Relaxed structures from a DFT study of gaseous InCl2(NEt2); name: dichloro(diethylamido)indium

They can include metastable forms and fragments. An ion may have rearranged or come apart. Learned potentials proposed many of the starting structures.

The neutral form of InCl2(NEt2) (4 C, 2 Cl, 10 H, 1 In and 1 N atoms, singlet), relaxed in ωB97X-D3(BJ):
18
pbc="F F F"
In -1.112 0.145 1.789
Cl -0.332 0.695 3.88
Cl -3.422 0.106 1.655
C -1.114 0.737 -1.923
C -0.975 -0.537 -1.091
N -0.177 -0.38 0.121
C 1.262 -0.336 -0.079
C 2.027 -0.184 1.225
H -1.632 1.52 -1.344
H -1.702 0.548 -2.836
H -0.134 1.133 -2.231
H -1.979 -0.897 -0.813
H -0.519 -1.338 -1.704
H 1.576 -1.271 -0.582
H 1.543 0.491 -0.761
H 1.805 0.779 1.715
H 3.112 -0.219 1.048
H 1.774 -0.992 1.931

The cation of InCl2(NEt2) (4 C, 2 Cl, 10 H, 1 In and 1 N atoms, charge +1, doublet), relaxed in ωB97X-D3(BJ):
18
pbc="F F F"
In 0.042 1.697 0.861
Cl 0.336 3.348 -0.644
Cl -0.216 1.449 3.086
C -2.405 0.177 -0.233
C -1.263 -0.769 -0.569
N -0.005 -0.229 -0.119
C 1.221 -0.959 -0.313
C 2.404 -0.176 0.237
H -2.494 0.321 0.858
H -3.369 -0.223 -0.576
H -2.275 1.151 -0.74
H -1.395 -1.765 -0.103
H -1.184 -0.956 -1.658
H 1.112 -1.947 0.177
H 1.327 -1.171 -1.395
H 2.521 0.788 -0.289
H 3.346 -0.725 0.096
H 2.298 -0.01 1.324

The anion of InCl2(NEt2) (4 C, 2 Cl, 10 H, 1 In and 1 N atoms, charge -1, doublet), relaxed in ωB97X-D3(BJ):
18
pbc="F F F"
In 1.425 -0.158 1.643
Cl 2.043 2.124 2.311
Cl 3.534 -1.306 1.139
C 0.453 -2.238 -0.788
C -0.36 -0.948 -0.749
N 0.388 0.149 -0.176
C -0.275 1.43 -0.315
C -1.546 1.63 0.525
H -0.102 -3.04 -1.306
H 0.688 -2.596 0.228
H 1.414 -2.074 -1.3
H -1.323 -1.157 -0.226
H -0.648 -0.677 -1.789
H -0.532 1.586 -1.387
H 0.443 2.222 -0.047
H -1.305 1.55 1.598
H -1.985 2.628 0.348
H -2.315 0.876 0.29
